Relaxed structures from a DFT study of an O vacancy in a stack of monoclinic HfO2(001) between TiN(111) electrodes

They can include metastable forms and reference structures, such as a clean host or a free molecule. Learned potentials proposed many of the starting structures, and made any amorphous part.

A periodic cell (Hf72N60O143Ti80, net moment 0.8 μB), relaxed in HSE06:
355
Lattice="15.3412 0 0 0 10.3626 0 -0.6477 1.15 25.4566" pbc="T T T"
Ti 6.418 5.384 0.044
Ti 4.817 7.984 0.042
Ti 14.063 7.984 0.014
Ti 0.261 0.227 0.126
Ti 6.427 0.178 0.117
Ti 1.711 2.721 0.133
Ti 4.853 2.703 0.107
Ti 7.947 2.769 0.123
Ti 14.081 2.778 0.055
Ti 9.388 5.338 0.144
Ti 0.218 5.414 0.116
Ti 7.859 7.965 0.109
Ti 9.393 0.104 0.169
Ti 1.724 7.942 0.156
N 11.016 1.023 1.145
N 1.811 6.192 1.148
N 4.833 6.196 1.149
N 11.004 6.198 1.122
N 12.512 8.832 1.139
N 1.837 1.012 1.167
N 4.825 1.017 1.185
N 7.914 1.023 1.247
N 14.059 1.052 1.17
N 0.247 3.62 1.187
N 3.317 3.592 1.15
N 6.388 3.638 1.157
N 9.485 3.603 1.187
N 12.529 3.658 1.156
N 7.912 6.213 1.196
N 14.015 6.242 1.176
N 0.21 8.805 1.183
N 3.3 8.784 1.184
N 6.385 8.773 1.201
N 9.454 8.758 1.196
Ti 3.297 1.841 2.349
Ti 12.54 1.882 2.287
Ti 1.824 4.49 2.313
Ti 4.819 4.457 2.301
Ti 11.021 4.48 2.324
Ti 14.036 4.486 2.33
Ti 3.317 7.041 2.315
Ti 9.443 7.079 2.329
Ti 12.502 7.055 2.267
Ti 4.845 9.65 2.322
Ti 1.795 9.657 2.331
Ti 11.009 9.663 2.344
Ti 14.036 9.668 2.328
Ti 0.262 1.88 2.407
Ti 6.426 1.897 2.388
Ti 9.426 1.916 2.351
Ti 7.887 4.497 2.382
Ti 6.401 7.034 2.363
Ti 0.226 7.082 2.397
Ti 7.92 9.659 2.414
N 9.469 0.163 3.609
N 12.511 0.178 3.568
N 1.782 2.738 3.605
N 4.841 2.742 3.583
N 7.924 2.763 3.62
N 11.004 2.766 3.581
N 14.038 2.765 3.575
N 0.245 5.333 3.577
N 3.308 5.33 3.582
N 6.375 5.339 3.588
N 9.459 5.342 3.601
N 12.513 5.363 3.562
N 1.776 7.915 3.601
N 4.841 7.911 3.583
N 7.924 7.922 3.611
N 10.997 7.937 3.579
N 14.031 7.947 3.569
N 0.239 10.51 3.589
N 3.304 10.509 3.595
N 6.375 10.522 3.602
Ti 4.866 0.966 4.818
Ti 7.928 1.066 4.836
Ti 10.987 1.054 4.84
Ti 14.028 1.06 4.832
Ti 3.292 3.581 4.824
Ti 6.36 3.617 4.832
Ti 12.536 3.595 4.832
Ti 0.27 3.663 4.793
Ti 1.751 6.137 4.833
Ti 4.854 6.143 4.799
Ti 10.987 6.232 4.838
Ti 14.034 6.24 4.823
Ti 7.938 6.256 4.843
Ti 0.27 8.843 4.804
Ti 3.287 8.762 4.828
Ti 6.359 8.797 4.83
Ti 12.545 8.774 4.826
Ti 1.746 0.955 4.852
Ti 9.434 3.605 4.856
Ti 9.439 8.782 4.867
N 0.249 1.847 6.015
N 3.318 1.853 6.02
N 6.377 1.861 5.999
N 9.493 1.897 5.988
N 12.457 1.937 6.029
N 1.8 4.437 6.007
N 4.805 4.489 5.974
N 7.89 4.466 6.031
N 10.994 4.5 6.01
N 14.066 4.476 5.98
N 0.25 7.027 6.013
N 3.32 7.036 6.015
N 6.372 7.037 5.995
N 9.501 7.076 5.994
N 12.461 7.115 6.025
N 1.802 9.617 6.013
N 7.893 9.644 6.033
N 4.799 9.666 5.975
N 10.995 9.68 6.008
N 14.066 9.654 5.983
Ti 4.919 7.975 7.046
Ti 1.745 2.742 7.105
Ti 14.057 2.704 7.074
Ti 4.915 2.8 7.05
Ti 0.253 5.205 7.128
Ti 3.33 5.301 7.134
Ti 6.37 5.263 7.102
Ti 9.426 5.397 7.09
Ti 12.622 5.382 7.056
Ti 1.746 7.917 7.106
Ti 14.054 7.882 7.077
Ti 0.25 10.384 7.131
Ti 6.367 10.445 7.096
Ti 3.33 10.482 7.137
Ti 9.426 10.582 7.089
Ti 12.621 10.564 7.059
Ti 7.929 2.657 7.157
Ti 10.987 2.847 7.225
Ti 7.927 7.835 7.154
Ti 10.986 8.027 7.22
O 13.948 1.077 8.405
O 3.327 3.399 8.368
O 6.262 3.534 8.437
O 13.943 6.256 8.412
O 3.329 8.58 8.366
O 6.263 8.715 8.431
O 7.918 0.878 8.533
O 0.417 3.529 8.537
O 7.907 6.067 8.533
O 0.415 8.708 8.542
O 11.198 2.876 9.238
O 11.197 8.055 9.236
Hf 4.246 1.749 9.619
Hf 4.245 6.931 9.618
Hf 9.545 1.846 9.656
Hf 9.544 7.023 9.655
Hf 15.017 2.051 9.843
Hf 2.184 4.507 9.791
Hf 15.015 7.232 9.85
Hf 2.179 9.687 9.791
Hf 12.232 4.449 9.865
Hf 7.301 4.505 9.912
Hf 12.236 9.616 9.858
Hf 7.3 9.682 9.909
O 5.612 0.478 10.305
O 5.616 5.668 10.311
O 0.598 5.576 10.449
O 10.69 10.745 10.435
O 0.593 10.756 10.449
O 10.73 5.623 10.491
O 13.791 3.405 10.803
O 13.788 8.581 10.816
O 8.751 3.318 10.914
O 8.746 8.494 10.909
O 3.554 3.295 10.956
O 3.55 8.476 10.955
O 3.181 0.696 11.17
O 8.314 0.743 11.217
O 13.532 0.832 11.189
O 3.184 5.878 11.175
O 8.328 5.921 11.23
O 13.543 6.012 11.206
O 1.007 3.194 11.368
O 1.003 8.376 11.375
O 6.325 3.534 11.569
O 6.327 8.714 11.576
O 11.463 3.588 11.788
O 11.464 8.756 11.836
Hf 4.752 4.763 12.12
Hf 14.945 4.756 12.12
Hf 4.748 9.939 12.118
Hf 14.934 9.944 12.117
Hf 9.866 4.784 12.222
Hf 9.856 9.965 12.21
Hf 2.443 2.188 12.536
Hf 7.576 2.21 12.549
Hf 12.687 2.204 12.549
Hf 2.442 7.371 12.538
Hf 7.587 7.4 12.564
Hf 12.69 7.364 12.579
O 5.968 0.989 12.938
O 5.981 6.161 12.949
O 0.893 0.887 12.993
O 11.071 1.031 12.978
O 0.897 6.066 12.999
O 11.133 6.122 13.087
O 4.028 3.306 13.51
O 9.135 3.286 13.548
O 14.269 3.255 13.461
O 14.26 8.445 13.484
O 4.028 8.487 13.51
O 9.132 8.484 13.551
O 3.598 0.67 13.775
O 8.704 0.663 13.813
O 8.731 5.841 13.834
O 13.844 5.799 13.823
O 3.603 5.852 13.779
O 13.834 10.98 13.807
O 1.616 3.033 14.254
O 6.756 2.998 14.325
O 1.618 8.211 14.259
O 6.754 8.176 14.332
O 11.933 2.933 14.449
O 11.976 8.026 14.511
Hf 0.015 1.754 14.75
Hf 5.144 1.764 14.757
Hf 10.258 1.761 14.793
Hf 0.025 6.929 14.763
Hf 5.145 6.949 14.761
Hf 10.314 6.879 14.857
Hf 2.903 4.37 15.17
Hf 8.023 4.355 15.196
Hf 13.11 4.379 15.216
Hf 8.034 9.533 15.198
Hf 13.148 9.534 15.217
Hf 2.898 9.555 15.174
O 11.46 10.653 15.53
O 1.294 5.588 15.589
O 6.398 5.569 15.581
O 6.387 10.733 15.566
O 1.283 10.762 15.582
O 4.46 3.255 16.131
O 14.683 3.255 16.131
O 4.457 8.434 16.133
O 14.714 8.43 16.149
O 9.574 3.244 16.17
O 9.598 8.425 16.183
O 4.029 5.897 16.424
O 9.182 5.904 16.428
O 14.257 5.913 16.433
O 4.025 11.079 16.409
O 9.129 11.078 16.411
O 14.258 11.091 16.424
O 2.104 3.605 16.969
O 7.207 3.594 16.986
O 2.112 8.793 16.987
O 7.221 8.77 17
O 12.395 3.728 17.078
O 12.416 8.893 17.116
Hf 0.479 4.816 17.403
Hf 5.582 4.793 17.399
Hf 10.704 4.801 17.411
Hf 0.474 9.993 17.408
Hf 5.579 9.966 17.389
Hf 10.691 9.974 17.395
Hf 3.335 2.207 17.811
Hf 8.457 2.203 17.818
Hf 13.596 2.221 17.824
Hf 3.335 7.386 17.824
Hf 8.474 7.388 17.844
Hf 13.59 7.397 17.845
O 11.875 1.124 18.101
O 11.866 6.309 18.112
O 1.694 1.038 18.19
O 6.829 0.979 18.229
O 1.701 6.21 18.209
O 6.839 6.168 18.238
O -0.194 3.341 18.767
O 4.892 3.32 18.766
O 10.001 3.304 18.778
O -0.193 8.521 18.798
O 4.895 8.5 18.769
O 10.017 8.506 18.802
O 4.46 11.045 19.043
O 9.551 11.011 19.005
O 4.469 5.864 19.073
O 9.555 5.853 19.051
O 14.694 5.869 19.062
O 14.686 11.045 19.059
O 2.541 2.965 19.625
O 7.627 2.981 19.603
O 2.542 8.135 19.649
O 7.65 8.151 19.644
O 12.857 2.867 19.711
O 12.85 8.049 19.753
Hf 11.154 1.739 19.987
Hf 6.026 1.761 20.029
Hf 6.045 6.932 20.046
Hf 11.144 6.931 20.029
Hf 0.893 1.792 20.062
Hf 0.883 6.981 20.077
Hf 3.729 4.386 20.44
Hf 8.908 4.359 20.445
Hf 3.735 9.575 20.428
Hf 8.9 9.585 20.444
Hf 14.025 4.384 20.452
Hf 14.023 9.57 20.483
O 12.34 5.494 20.706
O 12.338 10.659 20.725
O 2.115 5.581 20.838
O 2.12 10.749 20.808
O 7.289 5.583 20.969
O 7.263 10.756 20.965
O 10.545 3.296 21.329
O 0.208 3.242 21.419
O 5.289 3.226 21.387
O 5.32 8.416 21.383
O 10.475 8.466 21.398
O 0.189 8.41 21.478
O 9.959 11.071 21.559
O 4.923 5.838 21.738
O -0.264 5.872 21.732
O 9.965 5.885 21.662
O -0.262 11.055 21.712
O 4.898 11.05 21.678
O 8.098 3.464 22.169
O 2.926 3.653 22.231
O 13.255 3.813 22.344
O 8.03 8.693 22.281
O 2.988 8.871 22.267
O 13.259 9.049 22.456
Hf 6.439 4.582 22.63
Hf 6.367 9.836 22.645
Hf 1.289 4.773 22.721
Hf 11.539 4.779 22.704
Hf 11.457 9.941 22.714
Hf 1.321 9.948 22.758
Hf 14.034 2.04 22.897
Hf 14.062 7.272 22.943
Hf 4.019 2.145 22.977
Hf 9.681 2.307 22.963
Hf 4.108 7.334 22.954
Hf 9.454 7.463 22.96
O 12.103 1.47 23.146
O 12.143 6.635 23.199
O 2.487 6.279 23.348
O 2.253 1.255 23.354
O 5.641 3.134 24.094
O 5.704 8.33 24.107
O -0.151 3.068 24.233
O 7.295 5.607 24.201
O 4.472 10.84 24.321
O 7.215 10.774 24.259
O 10.098 10.955 24.262
O 8.699 2.964 24.555
Ti 11.918 1.305 25.284
Ti 2.636 6.427 25.349
Ti 11.918 6.499 25.303
Ti 2.648 1.199 25.384
Ti 10.386 3.902 25.431
Ti 10.334 9.122 25.421

A periodic cell (Hf72N60O143Ti80, net moment 1.7 μB), relaxed in HSE06:
355
Lattice="15.3412 0 0 0 10.3626 0 -0.6477 1.15 25.4566" pbc="T T T"
Ti 6.418 5.386 0.043
Ti 4.814 7.988 0.041
Ti 14.062 7.984 0.014
Ti 0.26 0.228 0.127
Ti 6.427 0.182 0.114
Ti 1.711 2.723 0.133
Ti 4.852 2.703 0.107
Ti 7.947 2.768 0.123
Ti 14.081 2.779 0.056
Ti 9.384 5.337 0.143
Ti 0.217 5.415 0.117
Ti 7.859 7.967 0.108
Ti 9.389 0.103 0.167
Ti 1.723 7.943 0.159
N 11.014 1.023 1.146
N 3.316 3.593 1.149
N 1.809 6.194 1.149
N 4.833 6.197 1.147
N 11.003 6.199 1.121
N 12.512 8.833 1.139
N 1.836 1.014 1.167
N 4.824 1.018 1.185
N 7.912 1.024 1.247
N 14.058 1.053 1.17
N 0.246 3.622 1.186
N 6.388 3.64 1.157
N 9.485 3.604 1.186
N 12.529 3.659 1.155
N 7.91 6.214 1.195
N 14.015 6.243 1.176
N 0.21 8.806 1.183
N 3.299 8.785 1.184
N 6.385 8.773 1.201
N 9.455 8.759 1.196
Ti 3.296 1.842 2.348
Ti 9.425 1.917 2.35
Ti 12.541 1.882 2.286
Ti 1.824 4.491 2.312
Ti 4.818 4.457 2.301
Ti 11.021 4.478 2.323
Ti 14.036 4.487 2.33
Ti 3.315 7.042 2.315
Ti 9.441 7.08 2.328
Ti 12.503 7.056 2.267
Ti 1.795 9.658 2.331
Ti 4.844 9.651 2.322
Ti 11.009 9.662 2.344
Ti 14.034 9.669 2.326
Ti 0.261 1.881 2.407
Ti 6.425 1.897 2.388
Ti 7.888 4.499 2.382
Ti 6.4 7.032 2.362
Ti 0.224 7.084 2.399
Ti 7.923 9.661 2.415
N 9.469 0.164 3.608
N 12.51 0.179 3.568
N 1.782 2.739 3.605
N 4.84 2.743 3.583
N 7.924 2.763 3.619
N 11.003 2.767 3.581
N 14.037 2.767 3.575
N 0.244 5.334 3.577
N 3.308 5.331 3.582
N 6.374 5.339 3.588
N 9.458 5.343 3.601
N 12.511 5.364 3.562
N 1.776 7.916 3.602
N 4.841 7.912 3.582
N 7.923 7.923 3.61
N 10.996 7.938 3.579
N 14.03 7.948 3.57
N 0.238 10.511 3.59
N 3.304 10.51 3.595
N 6.375 10.524 3.601
Ti 4.865 0.967 4.818
Ti 7.927 1.067 4.835
Ti 10.987 1.056 4.838
Ti 14.027 1.061 4.832
Ti 3.292 3.582 4.823
Ti 6.36 3.618 4.832
Ti 12.535 3.596 4.831
Ti 0.27 3.665 4.795
Ti 1.752 6.137 4.832
Ti 4.854 6.144 4.799
Ti 10.986 6.233 4.837
Ti 14.033 6.241 4.824
Ti 7.938 6.257 4.843
Ti 0.27 8.844 4.805
Ti 3.286 8.763 4.829
Ti 6.359 8.799 4.829
Ti 12.545 8.775 4.826
Ti 1.746 0.956 4.852
Ti 9.433 3.606 4.856
Ti 9.438 8.783 4.868
N 0.249 1.849 6.015
N 3.317 1.854 6.02
N 6.376 1.861 5.999
N 9.492 1.898 5.988
N 12.456 1.938 6.028
N 1.8 4.439 6.007
N 4.805 4.49 5.974
N 7.89 4.467 6.031
N 10.993 4.501 6.009
N 14.065 4.477 5.98
N 0.251 7.028 6.014
N 3.319 7.037 6.015
N 6.371 7.039 5.995
N 9.5 7.077 5.994
N 12.459 7.116 6.025
N 1.802 9.618 6.013
N 7.892 9.645 6.032
N 4.799 9.667 5.975
N 10.994 9.681 6.008
N 14.065 9.655 5.984
Ti 4.914 2.801 7.05
Ti 4.919 7.976 7.046
Ti 1.746 2.743 7.104
Ti 14.055 2.705 7.073
Ti 0.253 5.207 7.127
Ti 3.33 5.302 7.134
Ti 6.37 5.263 7.102
Ti 9.425 5.398 7.09
Ti 12.621 5.383 7.056
Ti 1.746 7.919 7.106
Ti 14.051 7.883 7.077
Ti 0.251 10.388 7.13
Ti 6.367 10.445 7.096
Ti 3.33 10.483 7.138
Ti 9.424 10.583 7.089
Ti 12.62 10.565 7.059
Ti 7.928 2.659 7.159
Ti 10.986 2.848 7.225
Ti 7.926 7.836 7.154
Ti 10.985 8.027 7.219
O 13.948 1.079 8.404
O 3.327 3.4 8.368
O 6.261 3.534 8.437
O 13.944 6.258 8.412
O 3.33 8.58 8.366
O 6.263 8.715 8.431
O 7.917 0.878 8.533
O 0.418 3.528 8.537
O 7.906 6.067 8.533
O 0.418 8.707 8.543
O 11.197 2.876 9.237
O 11.196 8.055 9.235
Hf 4.247 1.75 9.619
Hf 4.246 6.931 9.618
Hf 9.544 1.846 9.656
Hf 9.544 7.022 9.655
Hf 15.017 2.052 9.844
Hf 2.184 4.508 9.791
Hf 2.179 9.688 9.791
Hf 12.231 4.448 9.864
Hf 7.301 4.505 9.911
Hf 15.014 7.233 9.851
Hf 12.235 9.616 9.858
Hf 7.3 9.682 9.909
O 5.612 0.478 10.305
O 5.616 5.668 10.31
O 0.598 5.577 10.449
O 10.691 10.745 10.435
O 0.593 10.757 10.449
O 10.73 5.624 10.491
O 13.791 3.407 10.802
O 13.788 8.583 10.816
O 8.751 3.317 10.914
O 8.746 8.493 10.909
O 3.554 3.295 10.956
O 3.55 8.476 10.955
O 3.182 0.697 11.17
O 8.314 0.743 11.217
O 13.533 0.834 11.189
O 3.185 5.879 11.174
O 8.329 5.921 11.23
O 13.544 6.014 11.206
O 1.008 3.194 11.367
O 1.003 8.377 11.374
O 6.325 3.534 11.569
O 6.327 8.714 11.576
O 11.463 3.588 11.788
O 11.463 8.756 11.836
Hf 4.752 4.764 12.12
Hf 14.946 4.756 12.12
Hf 4.748 9.94 12.117
Hf 14.934 9.945 12.117
Hf 9.866 4.785 12.222
Hf 9.856 9.966 12.211
Hf 2.444 2.189 12.536
Hf 7.576 2.211 12.548
Hf 12.687 2.204 12.55
Hf 2.442 7.371 12.538
Hf 7.587 7.4 12.563
Hf 12.69 7.365 12.58
O 5.968 0.989 12.937
O 5.981 6.162 12.948
O 0.894 0.888 12.993
O 11.072 1.031 12.978
O 0.898 6.066 12.999
O 11.133 6.123 13.087
O 4.028 3.307 13.51
O 9.135 3.286 13.548
O 14.27 3.255 13.461
O 14.261 8.446 13.484
O 4.028 8.488 13.51
O 9.133 8.484 13.552
O 3.598 0.671 13.775
O 8.705 0.663 13.813
O 8.731 5.841 13.834
O 13.845 5.799 13.823
O 3.603 5.853 13.779
O 13.834 10.98 13.807
O 1.616 3.034 14.254
O 6.756 2.999 14.325
O 1.619 8.212 14.259
O 6.755 8.177 14.332
O 11.933 2.934 14.449
O 11.976 8.026 14.511
Hf 0.016 1.755 14.75
Hf 5.144 1.765 14.757
Hf 10.258 1.762 14.793
Hf 0.026 6.929 14.763
Hf 5.146 6.95 14.761
Hf 10.313 6.879 14.857
Hf 2.904 4.37 15.17
Hf 8.023 4.355 15.196
Hf 13.111 4.379 15.217
Hf 8.034 9.533 15.198
Hf 13.148 9.535 15.217
Hf 2.899 9.555 15.173
O 11.46 10.653 15.53
O 1.295 5.588 15.589
O 6.398 5.569 15.581
O 6.387 10.733 15.566
O 1.284 10.763 15.582
O 4.46 3.255 16.131
O 14.684 3.255 16.131
O 4.457 8.434 16.133
O 14.715 8.43 16.149
O 9.574 3.245 16.17
O 9.598 8.426 16.183
O 4.029 5.897 16.423
O 9.182 5.905 16.428
O 14.258 5.914 16.433
O 4.025 11.08 16.409
O 9.129 11.079 16.411
O 14.258 11.092 16.424
O 2.104 3.606 16.969
O 7.207 3.594 16.986
O 2.112 8.793 16.987
O 7.221 8.771 17
O 12.396 3.728 17.079
O 12.416 8.894 17.116
Hf 0.479 4.816 17.403
Hf 5.582 4.793 17.399
Hf 10.705 4.802 17.411
Hf 0.474 9.993 17.408
Hf 5.58 9.967 17.389
Hf 10.691 9.974 17.395
Hf 3.336 2.207 17.811
Hf 8.458 2.204 17.818
Hf 13.597 2.221 17.824
Hf 3.336 7.387 17.824
Hf 8.475 7.388 17.845
Hf 13.59 7.397 17.845
O 11.875 1.125 18.101
O 11.866 6.31 18.112
O 1.694 1.038 18.19
O 6.83 0.98 18.229
O 1.702 6.21 18.209
O 6.84 6.168 18.237
O -0.193 3.341 18.767
O 4.893 3.32 18.766
O 10.002 3.304 18.779
O -0.193 8.522 18.798
O 4.895 8.5 18.769
O 10.017 8.506 18.803
O 4.46 11.045 19.043
O 9.552 11.012 19.005
O 4.47 5.864 19.072
O 9.556 5.853 19.051
O 14.695 5.869 19.062
O 14.687 11.045 19.059
O 2.541 2.965 19.625
O 7.628 2.981 19.603
O 2.543 8.136 19.649
O 7.65 8.151 19.644
O 12.859 2.866 19.712
O 12.852 8.048 19.754
Hf 11.155 1.74 19.987
Hf 6.027 1.761 20.029
Hf 6.046 6.932 20.046
Hf 11.145 6.931 20.029
Hf 0.894 1.792 20.062
Hf 0.884 6.981 20.076
Hf 3.73 4.386 20.439
Hf 8.909 4.359 20.445
Hf 3.735 9.575 20.428
Hf 8.901 9.585 20.444
Hf 14.026 4.384 20.451
Hf 14.024 9.571 20.483
O 12.339 5.493 20.705
O 12.338 10.658 20.725
O 2.115 5.582 20.837
O 2.12 10.749 20.808
O 7.289 5.583 20.969
O 7.264 10.757 20.965
O 10.546 3.297 21.328
O 0.209 3.243 21.419
O 5.29 3.226 21.387
O 5.321 8.417 21.382
O 10.475 8.466 21.398
O 0.19 8.41 21.478
O 9.959 11.072 21.559
O 4.924 5.838 21.738
O -0.264 5.873 21.731
O 9.966 5.885 21.661
O -0.262 11.055 21.712
O 4.898 11.051 21.678
O 8.098 3.464 22.169
O 2.926 3.654 22.231
O 13.257 3.814 22.344
O 8.031 8.693 22.281
O 2.989 8.871 22.267
O 13.261 9.05 22.457
Hf 6.44 4.582 22.63
Hf 6.368 9.835 22.644
Hf 1.289 4.775 22.72
Hf 11.54 4.779 22.703
Hf 11.459 9.942 22.713
Hf 1.322 9.948 22.758
Hf 14.035 2.04 22.897
Hf 14.063 7.272 22.943
Hf 4.018 2.145 22.977
Hf 9.683 2.308 22.964
Hf 4.109 7.333 22.953
Hf 9.455 7.463 22.959
O 12.103 1.472 23.145
O 12.144 6.636 23.198
O 2.488 6.28 23.348
O 2.253 1.256 23.354
O 5.642 3.134 24.094
O 5.703 8.331 24.107
O -0.153 3.067 24.234
O 7.297 5.609 24.201
O 4.472 10.841 24.321
O 7.216 10.775 24.258
O 10.097 10.955 24.261
O 8.699 2.965 24.555
Ti 11.914 1.307 25.283
Ti 2.637 6.429 25.349
Ti 11.918 6.5 25.303
Ti 2.647 1.199 25.384
Ti 10.388 3.902 25.428
Ti 10.334 9.124 25.422
